Relaxed structures from a DFT study of the etch step (*N)2SiF2 + HF(g) + MeOH(g) → (*N)SiF3 + *NH + CH3OH(g) (HF breaking the Si-N back bond, with MeOH as the proton's relay; once the site has reacted with 1 HF; the site also has a dative bond to *NH2) on β-Si3N4(0001) with 6.0 NH2 and 6.0 NH per nm²

They can include metastable forms, forms that only their symmetry keeps from distorting, and reference structures, such as a clean host or a free molecule. Many lattices were held, and may come from another functional. Learned potentials proposed many of the starting structures, and made any amorphous part.

A slab (3 F, 45 H, 68 N and 45 Si atoms), relaxed in r2SCAN+rVV10 with the first 60 atoms held:
161
Lattice="13.1581 0 0 -6.5791 11.3953 0 0 0 25" pbc="T T F"
H 10.907 0.976 6
H 6.859 1.361 6
H 1.971 1.461 6
H 4.328 4.775 6
H 0.28 5.159 6
H 8.55 5.26 6
H -2.251 8.573 6
H 6.859 8.958 6
H 1.971 9.058 6
H 4.546 1.866 6.36
H -0.657 2.727 6.36
H 9.269 3.005 6.359
H -2.033 5.664 6.36
H 5.922 6.525 6.36
H 2.689 6.803 6.359
H 4.546 9.463 6.36
H -0.657 10.323 6.36
H -3.89 10.602 6.359
N 8.772 0 7.197
Si 10.487 0.212 7.197
Si 7.731 1.379 7.197
Si 1.52 2.207 7.197
N -0.203 2.392 7.197
N 4.609 2.426 7.197
N 8.752 2.779 7.197
N 2.193 3.798 7.197
Si 3.908 4.011 7.197
Si 1.152 5.177 7.197
Si 8.099 6.006 7.197
N -1.97 6.225 7.197
N 6.376 6.191 7.197
N 2.173 6.577 7.197
N -4.386 7.597 7.197
Si -2.672 7.809 7.197
Si 7.731 8.975 7.197
Si 1.52 9.804 7.197
N -0.203 9.989 7.197
N 4.609 10.023 7.197
N -4.406 10.375 7.197
N 4.386 0 8.649
N 10.985 1.02 8.649
N 1.97 1.372 8.649
N 6.783 1.406 8.649
Si 5.059 1.591 8.649
Si -1.152 2.42 8.649
Si 9.251 3.586 8.649
N -2.193 3.799 8.649
N 4.406 4.818 8.649
N 0.203 5.205 8.649
N 8.549 5.171 8.649
Si -1.52 5.389 8.649
Si 5.427 6.218 8.649
Si 2.672 7.384 8.649
N 4.386 7.597 8.649
N -2.173 8.617 8.649
N 1.97 8.969 8.649
N 6.782 9.003 8.649
Si 5.059 9.188 8.649
Si -1.152 10.017 8.649
Si -3.908 11.183 8.649
N 8.79 0.003 10.142
Si 10.511 0.204 10.114
Si 7.745 1.386 10.098
Si 1.506 2.206 10.114
N -0.224 2.412 10.118
N 4.607 2.416 10.086
N 8.761 2.789 10.092
N 2.19 3.784 10.146
Si 3.907 4.004 10.107
Si 1.154 5.182 10.11
Si 8.067 6.002 10.101
N -1.957 6.234 10.077
N 6.341 6.168 10.105
N 2.175 6.586 10.089
N 8.764 7.581 10.115
Si -2.678 7.81 10.097
Si 7.74 8.969 10.095
Si 1.513 9.805 10.103
N -0.209 9.993 10.089
N 4.627 10.014 10.098
N -4.358 10.338 10.083
N 1.819 1.249 11.544
Si 5.094 1.61 11.544
Si -1.211 2.479 11.538
Si 9.215 3.624 11.545
Si -1.514 5.43 11.536
Si 2.672 7.395 11.548
N -2.19 8.624 11.543
N 6.798 9.005 11.545
Si -1.158 10.008 11.547
Si -3.856 11.141 11.545
N 4.413 0.024 11.612
N 11.039 1.009 11.592
N 6.81 1.426 11.55
N 10.926 3.849 11.598
N 4.348 4.796 11.577
N 0.205 5.205 11.561
N 8.499 5.179 11.555
Si 5.391 6.178 11.573
N 4.387 7.59 11.638
N 1.956 8.97 11.554
Si 5.085 9.168 11.55
H 0.903 0.845 11.767
N 4.561 2.466 12.904
N 8.754 2.727 12.923
N -2.037 6.291 12.899
N 2.197 6.505 12.918
N -0.154 10.02 12.927
N 4.571 10.034 12.93
N -4.343 10.284 12.93
Si 10.473 0.193 13.037
Si 7.725 1.367 13.02
Si 3.795 3.984 13.039
Si 1.133 5.185 13.045
Si 8.098 6.016 13.02
N 6.4 6.193 12.952
Si -2.707 7.855 13.028
Si 7.727 8.968 13.017
Si 1.536 9.801 13.018
N -0.372 2.674 13.117
N 8.751 7.6 13.138
N 8.77 0.003 13.172
N 2.079 3.754 13.29
H -0.569 3.643 13.42
H 4.19 1.817 13.589
H -2.36 5.664 13.632
H 2.944 6.464 13.614
H 6.047 6.849 13.649
H 4.182 9.397 13.627
H -0.509 10.671 13.627
H -1.031 2.154 13.742
H 9.351 2.932 13.715
H -4.335 10.882 13.75
F 0.652 0.75 14.02
Si 1.312 2.295 13.96
N 6.732 1.316 14.424
N 4.269 4.894 14.432
N 8.665 5.193 14.434
N 0.085 5.267 14.401
N 6.75 8.93 14.432
N 2.098 8.97 14.418
N 11.005 0.983 14.488
F 2.707 1.608 14.543
H -0.517 6.064 14.539
N -2.178 8.509 14.524
H 6.047 2.043 14.574
H 5.254 5.07 14.573
H 1.794 8.017 14.566
H -1.196 8.755 14.551
H 6.128 9.71 14.592
H 8.168 4.362 14.722
H 11.864 0.661 14.918
H -2.713 9.29 14.883
H 10.306 1.18 15.19
H 8.817 5.808 15.224
H 7.165 1.01 15.284
H 3.812 4.608 15.288
H 0.379 4.821 15.257
H 7.263 8.697 15.273
H 2.084 9.503 15.277
F 0.751 2.782 15.415

A slab (3 F, 45 H, 68 N and 45 Si atoms), relaxed in r2SCAN+rVV10 with the first 60 atoms held:
161
Lattice="13.1581 0 0 -6.5791 11.3953 0 0 0 25" pbc="T T F"
H 10.907 0.976 6
H 6.859 1.361 6
H 1.971 1.461 6
H 4.328 4.775 6
H 0.28 5.159 6
H 8.55 5.26 6
H -2.251 8.573 6
H 6.859 8.958 6
H 1.971 9.058 6
H 4.546 1.866 6.36
H -0.657 2.727 6.36
H 9.268 3.005 6.359
H -2.033 5.664 6.36
H 5.922 6.525 6.36
H 2.69 6.803 6.359
H 4.546 9.463 6.36
H -0.657 10.323 6.36
H -3.89 10.602 6.359
N 8.772 0 7.197
Si 10.487 0.212 7.197
Si 7.731 1.378 7.197
Si 1.52 2.207 7.197
N -0.203 2.392 7.197
N 4.609 2.426 7.197
N 8.752 2.779 7.197
N 2.193 3.798 7.197
Si 3.908 4.011 7.197
Si 1.152 5.177 7.197
Si 8.099 6.006 7.197
N -1.97 6.225 7.197
N 6.376 6.19 7.197
N 2.173 6.577 7.197
N -4.386 7.597 7.197
Si -2.672 7.809 7.197
Si 7.731 8.975 7.197
Si 1.52 9.804 7.197
N -0.203 9.989 7.197
N 4.609 10.023 7.197
N -4.406 10.375 7.197
N 4.386 0 8.649
N 10.985 1.02 8.649
N 1.97 1.372 8.649
N 6.782 1.406 8.649
Si 5.059 1.591 8.649
Si -1.152 2.42 8.649
Si 9.251 3.586 8.649
N -2.193 3.798 8.649
N 4.406 4.818 8.649
N 0.203 5.205 8.649
N 8.549 5.171 8.649
Si -1.52 5.39 8.649
Si 5.427 6.218 8.649
Si 2.672 7.384 8.649
N 4.386 7.597 8.649
N -2.173 8.617 8.649
N 1.97 8.969 8.649
N 6.782 9.003 8.649
Si 5.059 9.188 8.649
Si -1.152 10.017 8.649
Si -3.908 11.183 8.649
N 8.791 0.005 10.145
Si 10.514 0.206 10.118
Si 7.745 1.387 10.099
Si 1.511 2.203 10.102
N -0.217 2.397 10.119
N 4.634 2.426 10.087
N 8.764 2.788 10.094
N 2.19 3.792 10.149
Si 3.911 4.002 10.11
Si 1.156 5.185 10.109
Si 8.07 6.001 10.102
N -1.96 6.228 10.078
N 6.342 6.161 10.107
N 2.175 6.588 10.09
N 8.763 7.585 10.114
Si -2.678 7.806 10.097
Si 7.734 8.973 10.098
Si 1.515 9.807 10.103
N -0.208 9.986 10.09
N 4.626 10.013 10.099
N -4.391 10.364 10.09
N 2.018 1.339 11.49
Si 5.094 1.589 11.537
Si 9.232 3.617 11.545
Si -1.516 5.419 11.536
Si 2.677 7.398 11.544
N -2.192 8.617 11.543
N 6.794 8.987 11.545
Si -3.871 11.155 11.544
N 4.421 0.001 11.624
N 11.037 1.005 11.601
N 6.811 1.425 11.556
Si -1.176 2.453 11.559
N -2.212 3.83 11.604
N 4.345 4.792 11.59
N 0.206 5.212 11.562
N 8.513 5.177 11.554
Si 5.393 6.176 11.575
N 4.39 7.588 11.638
N 1.961 8.971 11.553
Si 5.086 9.167 11.55
Si -1.154 9.995 11.551
H 2.578 1.984 12.045
N 4.503 2.448 12.887
N 8.757 2.726 12.924
N -2.047 6.282 12.895
N 2.207 6.506 12.913
N -0.148 10 12.932
N 4.57 10.027 12.935
N -4.366 10.306 12.937
Si 10.474 0.187 13.04
Si 7.729 1.366 13.021
Si 1.122 5.208 13.047
Si 8.105 6.017 13.016
N 6.404 6.186 12.955
Si -2.708 7.849 13.027
Si 7.725 8.974 13.014
Si 1.542 9.795 13.02
Si 3.794 3.998 13.061
N 8.751 7.605 13.135
N 8.769 -0.001 13.178
N -0.375 2.675 13.171
N 2.064 3.772 13.327
H -0.617 3.639 13.444
H 4.221 1.812 13.626
H -2.363 5.656 13.632
H 2.943 6.482 13.618
H 6.065 6.862 13.641
H 4.174 9.387 13.625
H -0.51 10.649 13.63
H 9.337 2.95 13.724
H -4.463 10.936 13.728
H -1.047 2.139 13.773
Si 1.279 2.386 14.125
F 0.733 0.819 14.166
N 6.727 1.328 14.42
N 8.67 5.194 14.434
N 0.079 5.33 14.402
N 6.747 8.923 14.43
N 2.109 8.966 14.421
N 11.008 0.969 14.496
N 4.298 4.88 14.452
H -0.529 6.128 14.501
N -2.182 8.507 14.523
H -1.2 8.755 14.549
H 6.068 2.077 14.584
H 5.282 5.085 14.558
H 1.791 8.019 14.579
H 6.106 9.687 14.585
F 2.711 1.804 14.74
H 8.157 4.374 14.729
H 11.845 0.619 14.946
H -2.718 9.296 14.862
H 10.308 1.211 15.182
H 8.824 5.814 15.22
H 7.145 1.001 15.279
H 3.872 4.582 15.319
H 0.377 4.935 15.282
H 7.264 8.707 15.274
H 2.1 9.505 15.277
F 0.664 2.905 15.531

A slab (3 F, 45 H, 68 N and 45 Si atoms), relaxed in r2SCAN+rVV10 with the first 60 atoms held:
161
Lattice="13.1581 0 0 -6.5791 11.3953 0 0 0 25" pbc="T T F"
H 10.907 0.976 6
H 6.859 1.361 6
H 1.971 1.461 6
H 4.328 4.775 6
H 0.28 5.159 6
H 8.55 5.26 6
H -2.251 8.573 6
H 6.859 8.958 6
H 1.971 9.058 6
H 4.546 1.866 6.36
H -0.657 2.727 6.36
H 9.269 3.005 6.359
H -2.033 5.664 6.36
H 5.922 6.525 6.36
H 2.689 6.803 6.359
H 4.546 9.463 6.36
H -0.657 10.323 6.36
H -3.89 10.602 6.359
N 8.772 0 7.197
Si 10.487 0.212 7.197
Si 7.731 1.379 7.197
Si 1.52 2.207 7.197
N -0.203 2.392 7.197
N 4.609 2.426 7.197
N 8.752 2.779 7.197
N 2.193 3.798 7.197
Si 3.908 4.011 7.197
Si 1.152 5.177 7.197
Si 8.099 6.006 7.197
N -1.97 6.225 7.197
N 6.376 6.191 7.197
N 2.173 6.577 7.197
N -4.386 7.597 7.197
Si -2.672 7.809 7.197
Si 7.731 8.975 7.197
Si 1.52 9.804 7.197
N -0.203 9.989 7.197
N 4.609 10.023 7.197
N -4.406 10.375 7.197
N 4.386 0 8.649
N 10.985 1.02 8.649
N 1.97 1.372 8.649
N 6.783 1.406 8.649
Si 5.059 1.591 8.649
Si -1.152 2.42 8.649
Si 9.251 3.586 8.649
N -2.193 3.799 8.649
N 4.406 4.818 8.649
N 0.203 5.205 8.649
N 8.549 5.171 8.649
Si -1.52 5.389 8.649
Si 5.427 6.218 8.649
Si 2.672 7.384 8.649
N 4.386 7.597 8.649
N -2.173 8.617 8.649
N 1.97 8.969 8.649
N 6.782 9.003 8.649
Si 5.059 9.188 8.649
Si -1.152 10.017 8.649
Si -3.908 11.183 8.649
N 8.767 0.004 10.128
Si 10.487 0.2 10.098
Si 7.736 1.396 10.102
Si 1.505 2.214 10.09
N -0.221 2.401 10.095
N 4.631 2.423 10.093
N 8.764 2.794 10.098
Si 3.915 4 10.111
Si 1.159 5.189 10.118
Si 8.085 6.001 10.101
N -1.94 6.211 10.101
N 6.358 6.177 10.092
N 2.179 6.593 10.093
N 8.776 7.587 10.129
Si -2.66 7.794 10.103
Si 7.744 8.979 10.099
Si 1.505 9.808 10.099
N -0.218 9.989 10.094
N 4.618 10.015 10.091
N -4.384 10.369 10.088
N 2.196 3.801 10.167
N 2.001 1.335 11.448
Si -1.166 2.405 11.548
Si 2.678 7.413 11.54
Si 5.088 9.191 11.548
Si -3.897 11.175 11.548
N 10.974 1.003 11.556
N 6.79 1.43 11.558
Si 5.067 1.587 11.55
Si 9.254 3.606 11.558
N 4.392 4.809 11.578
N 0.242 5.199 11.597
N 8.541 5.176 11.553
Si -1.486 5.386 11.568
Si 5.417 6.216 11.552
N 4.394 7.607 11.631
N -2.17 8.606 11.552
N 1.959 8.981 11.551
N 6.803 9.02 11.551
Si -1.155 10.001 11.558
N -2.182 3.8 11.662
N -2.178 11.389 11.664
H 2.187 1.952 12.23
N 4.511 2.463 12.918
N 8.753 2.725 12.937
N -2.042 6.266 12.918
N 6.448 6.254 12.905
N 2.208 6.533 12.915
N -0.151 9.996 12.94
N 4.575 10.055 12.932
N -4.437 10.358 12.944
Si 10.463 0.216 13.016
Si 7.718 1.365 13.017
N -0.195 2.372 12.967
Si 8.135 6.029 13.007
Si -2.684 7.846 13.021
Si 7.722 8.98 13.026
Si 1.54 9.796 13.022
H 0.289 1.484 13.075
Si 3.954 4.075 13.084
Si 1.14 5.225 13.101
N 8.76 0 13.178
N -4.383 7.62 13.183
N 2.238 3.913 13.534
H 9.487 2.724 13.644
H -2.419 5.642 13.631
H 2.937 6.551 13.627
H 6.103 6.923 13.595
H 4.181 9.416 13.625
H -0.512 10.649 13.635
H 4.268 1.812 13.657
H -3.776 10.435 13.713
H -0.812 2.516 13.759
N 6.714 1.32 14.424
N 4.555 4.949 14.428
N 8.669 5.191 14.423
H -0.438 6.273 14.386
N -2.224 8.716 14.437
N 6.718 8.88 14.43
N 2.109 8.973 14.428
N 10.885 1.054 14.486
F 2.165 1.366 14.541
H 5.54 5.162 14.476
N 0.225 5.517 14.524
H 6.127 2.122 14.613
H 8.328 4.252 14.57
H 1.777 8.035 14.61
H -1.243 8.897 14.598
H 6.068 9.635 14.595
H 11.826 0.969 14.849
Si 1.922 2.907 14.838
H -0.264 4.759 14.978
H 10.233 0.848 15.233
H 7.181 1.014 15.268
H 4.151 4.747 15.33
H 8.622 5.737 15.273
H -2.693 8.43 15.286
H 7.22 8.644 15.276
H 2.103 9.529 15.273
F 0.517 2.949 15.574
F 2.937 3.166 16.041

A slab (3 F, 45 H, 68 N and 45 Si atoms), relaxed in r2SCAN+rVV10 with the first 60 atoms held:
161
Lattice="13.1581 0 0 -6.5791 11.3953 0 0 0 25" pbc="T T F"
H 10.907 0.976 6
H 6.859 1.361 6
H 1.971 1.461 6
H 4.328 4.775 6
H 0.28 5.159 6
H 8.55 5.26 6
H -2.251 8.573 6
H 6.859 8.958 6
H 1.971 9.058 6
H 4.546 1.866 6.36
H -0.657 2.727 6.36
H 9.269 3.005 6.359
H -2.033 5.664 6.36
H 5.922 6.525 6.36
H 2.689 6.803 6.359
H 4.546 9.463 6.36
H -0.657 10.323 6.36
H -3.89 10.602 6.359
N 8.772 0 7.197
Si 10.487 0.212 7.197
Si 7.731 1.379 7.197
Si 1.52 2.207 7.197
N -0.203 2.392 7.197
N 4.609 2.426 7.197
N 8.752 2.779 7.197
N 2.193 3.798 7.197
Si 3.908 4.011 7.197
Si 1.152 5.177 7.197
Si 8.099 6.006 7.197
N -1.97 6.225 7.197
N 6.376 6.191 7.197
N 2.173 6.577 7.197
N -4.386 7.597 7.197
Si -2.672 7.809 7.197
Si 7.731 8.975 7.197
Si 1.52 9.804 7.197
N -0.203 9.989 7.197
N 4.609 10.023 7.197
N -4.406 10.375 7.197
N 4.386 0 8.649
N 10.985 1.02 8.649
N 1.97 1.372 8.649
N 6.783 1.406 8.649
Si 5.059 1.591 8.649
Si -1.152 2.42 8.649
Si 9.251 3.586 8.649
N -2.193 3.799 8.649
N 4.406 4.818 8.649
N 0.203 5.205 8.649
N 8.549 5.171 8.649
Si -1.52 5.389 8.649
Si 5.427 6.218 8.649
Si 2.672 7.384 8.649
N 4.386 7.597 8.649
N -2.173 8.617 8.649
N 1.97 8.969 8.649
N 6.782 9.003 8.649
Si 5.059 9.188 8.649
Si -1.152 10.017 8.649
Si -3.908 11.183 8.649
N 8.756 0.013 10.115
Si 10.473 0.21 10.097
Si 7.73 1.408 10.105
N -0.225 2.395 10.11
N 4.608 2.418 10.087
N 8.756 2.81 10.103
Si 3.905 4.005 10.11
Si 1.16 5.184 10.122
Si 8.086 5.998 10.097
N -1.943 6.215 10.103
N 6.366 6.188 10.085
N 2.175 6.595 10.099
N 8.781 7.577 10.12
Si -2.664 7.796 10.096
Si 7.736 8.949 10.09
Si 1.507 9.819 10.09
N -0.213 9.985 10.084
N 4.622 10.03 10.092
N -4.349 10.311 10.062
Si 1.517 2.174 10.152
N 2.185 3.787 10.166
Si -3.828 11.177 11.446
N 10.866 1.068 11.549
N 1.96 1.276 11.537
Si -1.217 2.399 11.52
Si 5.422 6.234 11.543
Si 2.67 7.441 11.54
N -2.183 8.628 11.544
N 6.788 8.939 11.533
N 1.948 9.004 11.544
Si -1.136 10.001 11.545
N 6.78 1.459 11.555
Si 5.06 1.616 11.558
Si 9.241 3.615 11.571
N 4.411 4.831 11.552
N 0.232 5.231 11.605
N 8.553 5.197 11.557
Si -1.492 5.406 11.577
N 4.386 7.617 11.626
Si 5.071 9.205 11.558
N -2.149 11.393 11.635
N -2.184 3.814 11.687
F 13.079 0.009 12.139
H 0.65 3.086 12.687
N -0.047 2.363 12.896
N 4.51 2.476 12.925
N 6.445 6.248 12.907
N -2.022 6.288 12.943
N -0.166 9.999 12.942
N 4.481 10.045 12.928
N -4.511 10.493 12.947
Si 10.422 0.238 13.012
Si 7.688 1.395 13.025
N 8.719 2.764 12.961
Si 3.948 4.088 13.044
Si 8.132 6.063 12.998
N 2.171 6.646 12.957
Si -2.67 7.867 13.017
Si 7.682 8.976 13.001
Si 1.527 9.821 13.018
Si 1.033 0.801 13.063
Si 1.144 5.305 13.1
N 8.723 0.028 13.172
N -4.373 7.668 13.152
N 2.256 4.04 13.367
H 3.948 1.858 13.507
H 9.485 2.726 13.633
H -2.457 5.662 13.623
H 2.944 6.597 13.621
H 6.073 6.872 13.623
H 4.025 9.41 13.584
H -0.503 10.701 13.605
H -0.522 2.669 13.747
H -3.772 10.442 13.657
H 2.027 3.226 13.922
F 2.195 1.437 14.105
N 10.862 1.186 14.398
N 6.663 1.303 14.407
N 4.522 4.95 14.429
N 8.697 5.253 14.419
N -2.277 8.801 14.411
N 6.692 8.879 14.399
N 2.089 9.032 14.449
F 0.247 0.32 14.469
H 5.937 2 14.51
H 8.376 4.302 14.549
N 0.105 5.188 14.465
H 6.056 9.656 14.529
H 5.514 5.049 14.585
H -0.641 5.86 14.574
H 1.764 8.095 14.638
H -1.306 9.02 14.587
H 11.777 0.989 14.79
H 10.166 1.134 15.131
H 7.227 8.733 15.247
H 7.11 1.075 15.285
H 4.028 4.723 15.282
H 0.572 4.994 15.34
H 8.61 5.791 15.272
H -2.757 8.522 15.256
H 2.067 9.612 15.277
